Relaxed surfaces of SrCu5 (P6/mmm)

Miller indices refer to the conventional cell with roughly a = 5.3 Å, c = 4.1 Å. A slab's termination, or an adsorbate's site, needn't be the most stable one. Unless it was free, the lattice is the bulk crystal's, which may come from another functional.

A (10-10) slab (15 Cu and 3 Sr atoms), relaxed in r2SCAN with the first 6 atoms held:
18
Lattice="3.9794 0 0 0 5.2217 0 0 0 27.4591" pbc="T T F"
Cu 1.99 0 12.222
Sr 0 2.611 12.222
Cu 0 0 13.73
Cu 1.99 1.305 14.483
Cu 1.99 3.916 14.483
Cu 0 2.611 15.237
Sr 0 0 7.519
Cu 1.99 2.611 7.904
Cu 0 2.611 9.259
Cu 1.99 1.262 9.946
Cu 1.99 3.96 9.946
Cu 0 0 10.659
Sr 0 0 16.743
Cu 1.99 2.611 16.759
Cu 0 2.611 18.449
Cu 1.99 1.281 18.923
Cu 1.99 3.94 18.923
Cu 0 0 19.557

A (11-21) slab (50 Cu and 10 Sr atoms), relaxed in r2SCAN:
60
Lattice="6.5653 0 0 -0.671 13.1134 0 0 0 26.3149" pbc="T T F"
Cu -0.589 13.041 8.08
Sr 4.355 2.051 8.368
Sr 4.192 8.521 8.456
Cu 1.082 1.997 8.935
Cu -0.087 4.249 8.891
Cu 1.975 6.371 8.865
Cu -0.307 10.792 8.873
Cu 3.98 11.9 8.935
Cu 1.663 12.907 8.893
Cu 4.2 5.233 8.95
Cu 0.917 8.618 8.951
Cu 2.178 4.102 9.851
Cu 1.946 10.685 9.87
Cu 2.505 1.894 10.927
Cu 4.451 3.934 10.938
Cu 2.199 8.452 10.948
Cu 4.149 10.506 10.93
Cu 0.158 2.967 11.012
Cu 3.272 6.233 10.988
Sr -0.036 6.272 10.963
Cu -0.158 9.516 10.984
Sr -0.372 12.83 11.019
Cu 2.947 12.8 11.005
Cu 4.364 8.338 12.047
Cu 4.671 1.792 12.085
Cu 4.487 6.116 13.138
Cu 0.019 8.323 13.14
Cu 2.575 0.675 13.16
Cu 0.337 1.776 13.177
Sr 2.412 3.946 13.157
Cu 5.695 3.946 13.157
Cu 2.249 7.218 13.155
Sr 2.077 10.503 13.157
Cu 5.359 10.503 13.157
Cu 4.134 12.683 13.175
Cu 0.153 6.1 14.23
Cu -0.211 12.668 14.268
Cu 1.553 1.66 15.327
Cu 4.666 4.926 15.303
Cu 1.206 8.205 15.31
Sr 4.526 8.176 15.296
Cu 4.311 11.49 15.331
Sr 4.86 1.621 15.352
Cu 0.373 3.958 15.377
Cu 2.319 5.998 15.387
Cu 0.004 10.5 15.384
Cu 1.954 12.553 15.367
Cu 2.207 10.32 16.445
Cu 2.646 3.79 16.464
Cu 2.849 1.521 17.45
Cu 0.624 2.66 17.365
Cu 4.912 3.643 17.424
Cu 3.742 5.895 17.38
Cu 2.491 8.099 17.422
Cu 0.173 9.106 17.38
Cu 4.461 10.213 17.442
Cu 3.236 12.387 17.363
Sr 0.469 5.842 17.947
Sr -0.039 12.485 17.859
Cu 4.743 7.965 18.235

A (20-21) slab (60 Cu and 12 Sr atoms), relaxed in r2SCAN:
72
Lattice="9.519 0 0 -2.8645 10.043 0 0 0 27.1954" pbc="T T F"
Sr 6.478 9.989 7.648
Cu 1.808 8.693 8.533
Cu 3.207 3.599 8.569
Cu 5.612 2.945 8.82
Cu 4.845 5.479 8.824
Cu -0.608 8.106 8.844
Cu 6.384 0.475 8.858
Cu 0.878 2.835 8.852
Cu 4.203 7.969 8.852
Cu 7.975 2.379 9.067
Cu 6.584 7.208 9.065
Sr 1.603 5.899 9.196
Sr 3.298 0.932 9.578
Cu 6.766 4.653 10.097
Cu 5.2 9.617 10.389
Cu 0.192 1.389 10.665
Cu -0.496 3.941 10.668
Cu 4.297 3.944 10.705
Cu -1.214 6.436 10.665
Cu 2.82 8.935 10.717
Cu -1.97 8.958 10.661
Cu 1.898 3.314 10.986
Cu 0.473 8.227 10.998
Sr 6.637 1.938 11.637
Sr 5.193 6.866 11.605
Cu 0.543 5.585 12.161
Cu 1.899 0.538 12.257
Cu 3.552 2.372 12.606
Cu 2.851 4.889 12.611
Cu 7.608 4.89 12.61
Cu 2.136 7.389 12.61
Cu 1.403 9.9 12.61
Cu 6.178 9.903 12.654
Cu 3.8 9.232 12.95
Cu 5.209 4.201 12.989
Sr 0.462 2.877 13.595
Sr -0.969 7.838 13.6
Cu 5.212 1.484 14.246
Cu 3.803 6.515 14.207
Cu 2.834 0.812 14.542
Cu 7.609 0.815 14.585
Cu 6.876 3.327 14.585
Cu 1.404 5.826 14.585
Cu 6.161 5.827 14.584
Cu 5.461 8.343 14.59
Cu 0.459 0.135 14.939
Cu -1.05 5.131 15.034
Sr 3.819 3.849 15.59
Sr 2.376 8.778 15.559
Cu 8.539 2.488 16.197
Cu 7.115 7.402 16.21
Cu 1.463 1.757 16.534
Cu 6.193 1.781 16.478
Cu 0.707 4.279 16.53
Cu -0.011 6.774 16.527
Cu 4.715 6.772 16.49
Cu -0.698 9.327 16.531
Cu 3.813 1.098 16.806
Cu 2.246 6.063 17.099
Sr 5.714 9.784 17.617
Sr 7.41 4.816 17.999
Cu 2.428 3.507 18.13
Cu 1.037 8.337 18.128
Cu 5.492 0.198 18.337
Cu 4.809 2.746 18.343
Cu -1.384 7.881 18.343
Cu 0.101 2.609 18.351
Cu 4.167 5.237 18.371
Cu 3.4 7.77 18.376
Cu 5.805 7.116 18.626
Cu 7.204 2.022 18.663
Sr 2.534 0.726 19.547

A (11-20) slab (25 Cu and 5 Sr atoms), relaxed in r2SCAN:
30
Lattice="3.9794 0 0 0 9.0443 0 0 0 28.4544" pbc="T T F"
Cu 1.99 6.661 7.94
Sr 0 9.042 8.771
Cu 0 5.896 9.039
Cu 0 3.146 9.22
Cu 1.99 4.5 9.153
Cu 1.99 2.242 10.317
Cu 1.99 6.826 10.329
Cu 1.99 0.006 11.547
Cu 0 1.471 11.525
Cu 0 7.594 11.577
Sr 0 4.542 11.697
Cu 1.99 2.244 12.914
Cu 1.99 6.825 12.915
Sr 0 0.033 14.227
Cu 0 3.001 14.227
Cu 1.99 4.54 14.227
Cu 0 6.101 14.227
Cu 1.99 2.244 15.541
Cu 1.99 6.825 15.54
Sr 0 4.542 16.757
Cu 1.99 0.006 16.907
Cu 0 1.471 16.929
Cu 0 7.594 16.877
Cu 1.99 2.242 18.137
Cu 1.99 6.826 18.125
Cu 0 3.146 19.235
Cu 1.99 4.5 19.301
Cu 0 5.896 19.415
Sr 0 9.042 19.683
Cu 1.99 6.661 20.514

A (30-31) slab (80 Cu and 16 Sr atoms), relaxed in r2SCAN:
96
Lattice="10.4435 0 0 2.6109 12.7661 0 0 0 26.6772" pbc="T T F"
Cu 2.61 1.717 7.977
Sr 5.239 3.532 8.218
Sr 10.42 3.525 8.22
Cu 5.223 12.13 8.498
Cu 2.603 7.916 8.597
Cu 7.832 7.9 8.591
Cu 6.515 10.047 8.577
Cu 9.162 10.031 8.574
Cu 11.716 10.034 8.574
Cu 3.93 10.05 8.577
Cu 10.438 12.135 8.596
Cu 2.611 5.541 9.242
Cu 7.828 5.514 9.251
Cu 2.577 11.787 9.611
Cu 7.861 11.78 9.628
Sr 5.218 7.393 9.677
Sr 10.44 7.379 9.681
Cu 1.264 1.041 9.849
Cu 2.607 3.183 9.843
Cu 3.954 1.043 9.851
Cu 6.56 1.051 9.878
Cu 9.101 1.051 9.881
Cu 7.83 3.15 9.9
Cu 2.61 9.345 10.571
Cu 7.831 9.333 10.569
Cu 5.231 2.669 11.176
Cu 10.434 2.667 11.177
Cu 1.272 4.772 11.206
Cu 3.948 4.773 11.205
Cu 6.49 4.78 11.211
Cu 9.172 4.778 11.213
Cu 2.607 6.92 11.24
Cu 7.829 6.927 11.234
Sr 10.447 11.147 11.237
Sr 5.214 11.171 11.206
Cu 5.219 0.249 11.931
Cu 10.443 0.246 11.935
Cu 5.213 6.395 12.584
Cu 10.455 6.398 12.586
Cu 3.919 8.503 12.62
Cu 6.518 8.505 12.622
Cu 9.143 8.505 12.631
Cu 11.75 8.506 12.629
Sr 2.61 2.126 12.653
Sr 7.832 2.118 12.673
Cu 2.615 10.621 12.684
Cu 7.823 10.625 12.66
Cu 5.223 3.98 13.338
Cu 10.442 3.981 13.339
Sr 2.611 5.834 14.024
Sr 7.833 5.843 14.004
Cu 5.217 10.105 13.993
Cu 10.453 10.101 14.018
Cu 6.526 12.221 14.048
Cu 9.133 12.221 14.047
Cu 5.21 1.563 14.092
Cu 10.452 1.565 14.093
Cu 3.914 12.224 14.057
Cu 11.758 12.222 14.055
Cu 5.222 7.714 14.743
Cu 10.446 7.712 14.746
Cu 2.615 1.04 15.437
Cu 7.836 1.034 15.443
Sr 7.829 9.58 15.44
Cu 1.274 3.188 15.472
Cu 3.95 3.189 15.471
Cu 6.493 3.183 15.464
Cu 9.175 3.181 15.466
Cu 5.231 5.293 15.5
Cu 10.434 5.292 15.502
Sr 2.619 9.556 15.471
Cu 5.222 11.381 16.106
Cu 10.445 11.394 16.109
Cu 2.615 4.778 16.834
Cu 7.835 4.811 16.777
Cu 3.957 6.919 16.828
Cu 6.564 6.909 16.797
Cu 9.105 6.909 16.799
Cu 11.711 6.917 16.826
Sr 5.225 0.581 16.996
Sr 10.447 0.567 17
Cu 10.415 8.947 17.049
Cu 5.255 8.94 17.066
Cu 2.611 2.419 17.435
Cu 7.837 2.446 17.426
Cu 2.619 0.044 18.08
Cu 7.833 0.06 18.086
Cu 7.838 8.591 18.081
Cu 3.903 10.676 18.1
Cu 6.56 10.693 18.103
Cu 9.114 10.696 18.103
Cu 11.761 10.68 18.1
Cu 2.61 8.597 18.179
Sr 5.246 4.435 18.457
Sr 10.426 4.429 18.459
Cu 2.612 6.244 18.7

A (21-30) slab (60 Cu and 12 Sr atoms), relaxed in r2SCAN:
72
Lattice="7.9589 0 0 0 13.8154 0 0 0 25.6553" pbc="T T F"
Sr 7.948 4.884 7.732
Cu 2 12.155 7.913
Cu 7.953 1.886 8.601
Cu 3.989 2.009 8.607
Cu 1.962 7.254 8.723
Cu 5.993 7.276 8.721
Cu 2.017 0.619 8.773
Cu 5.946 0.593 8.832
Cu 7.945 13.053 8.95
Sr 0.009 9.853 8.953
Cu 3.996 13.031 8.997
Sr 3.954 9.823 9.058
Cu 1.953 2.967 9.557
Cu 6.007 2.97 9.565
Cu 3.981 6.717 9.908
Cu 7.957 6.903 10.037
Cu 3.979 4.035 10.336
Cu 1.947 5.369 10.297
Cu 6.013 5.373 10.301
Cu 1.98 12.358 10.281
Cu 5.982 12.36 10.267
Cu 0.002 3.933 10.648
Cu 2.039 7.9 11.048
Cu 5.919 7.897 11.054
Sr 0 0.981 11.32
Sr 3.982 1.062 11.314
Cu 7.955 11.742 11.522
Cu 3.986 11.804 11.517
Cu 2.004 10.338 11.811
Cu 5.956 10.336 11.783
Cu 0 8.905 11.955
Cu 2.031 3.461 12.085
Cu 5.93 3.462 12.089
Cu 3.98 8.887 12.123
Sr 3.98 5.883 12.782
Cu 1.991 12.818 12.811
Cu 5.97 12.84 12.844
Sr 0 5.959 12.873
Cu 0.001 2.954 13.532
Cu 1.951 8.38 13.566
Cu 6.011 8.38 13.57
Cu 3.98 2.937 13.7
Cu 5.983 1.504 13.844
Cu 1.977 1.506 13.872
Cu 0.007 0.038 14.138
Cu 3.975 0.099 14.134
Sr 0.003 10.78 14.341
Sr 3.979 10.861 14.335
Cu 1.939 3.944 14.601
Cu 6.019 3.941 14.607
Cu 3.982 7.909 15.007
Cu -0.001 7.807 15.319
Cu 2.033 6.469 15.354
Cu 5.926 6.473 15.358
Cu 2.002 13.297 15.388
Cu 5.959 13.299 15.374
Cu 3.977 4.939 15.618
Cu 0.001 5.125 15.747
Cu 2.027 8.872 16.09
Cu 5.933 8.875 16.098
Sr 7.934 2.019 16.598
Sr 3.989 1.989 16.702
Cu 0.017 12.626 16.659
Cu 3.965 12.604 16.706
Cu 1.967 11.249 16.824
Cu 2.014 4.566 16.934
Cu 5.942 4.588 16.932
Cu 5.997 11.223 16.882
Cu 0.009 9.833 17.048
Cu 3.974 9.956 17.054
Cu 5.979 13.503 17.742
Sr 3.968 6.958 17.923

A (10-10) slab (60 Cu and 12 Sr atoms), relaxed in r2SCAN:
72
Lattice="6.5653 0 0 -3.0831 12.6604 0 0 0 28.9665" pbc="T T F"
Sr 6.472 0.122 7.624
Sr -0.575 9.367 7.632
Cu 2.707 9.585 7.959
Cu 0.105 12.566 7.958
Cu 2.152 1.636 9.29
Cu 3.74 7.854 9.295
Cu 1.407 11.077 9.314
Cu -0.331 4.75 9.394
Cu 4.374 0.806 9.967
Cu -0.101 2.369 10.009
Cu 1.911 3.946 10.01
Cu 3.99 5.546 10.014
Cu -0.569 7.126 10.013
Cu 1.521 8.691 9.97
Cu 3.689 10.296 10.007
Cu -0.877 11.853 10.006
Cu 1.705 6.32 10.449
Cu 4.193 3.173 10.463
Cu 0.001 0.002 10.707
Cu -0.672 9.492 10.722
Sr 2.117 1.608 12.203
Cu 5.36 1.613 12.219
Sr -0.332 4.749 12.217
Cu 2.946 4.748 12.192
Cu 0.54 7.878 12.22
Sr 3.772 7.881 12.213
Cu -1.879 11.08 12.245
Sr 1.409 11.081 12.262
Cu 0.009 0.019 13.733
Cu -0.684 9.471 13.704
Cu 4.157 3.179 13.759
Cu 1.737 6.319 13.775
Cu 4.328 0.804 14.484
Cu -0.166 2.377 14.486
Cu 1.909 3.956 14.483
Cu 3.983 5.535 14.48
Cu -0.51 7.109 14.482
Cu 1.57 8.706 14.479
Cu 3.65 10.287 14.483
Cu -0.835 11.867 14.487
Cu 2.081 1.594 15.192
Cu -0.34 4.734 15.208
Cu 3.808 7.894 15.234
Cu 1.419 11.103 15.262
Cu 3.278 0.035 16.747
Sr 4.15 3.164 16.75
Cu 5.023 6.299 16.748
Sr -0.674 9.492 16.705
Cu 2.614 9.493 16.722
Sr 0.046 0.032 16.753
Cu 0.872 3.165 16.775
Sr 1.701 6.305 16.764
Cu 1.406 11.081 18.244
Cu 3.816 7.91 18.26
Cu 2.113 1.592 18.518
Cu -0.375 4.739 18.504
Cu 4.387 0.786 18.953
Cu -0.172 2.366 18.952
Cu 1.907 3.967 18.956
Cu 3.919 5.543 18.957
Cu -0.556 7.106 19
Cu 1.611 8.72 18.961
Cu 3.611 10.277 18.959
Cu -0.787 11.882 18.996
Cu 4.149 3.163 19.572
Cu 0.077 0.059 19.671
Cu 1.666 6.277 19.676
Cu -0.672 9.496 19.652
Cu 0.629 8.007 21.008
Cu -1.973 10.988 21.008
Sr 3.911 7.79 21.342
Sr 1.31 11.206 21.335
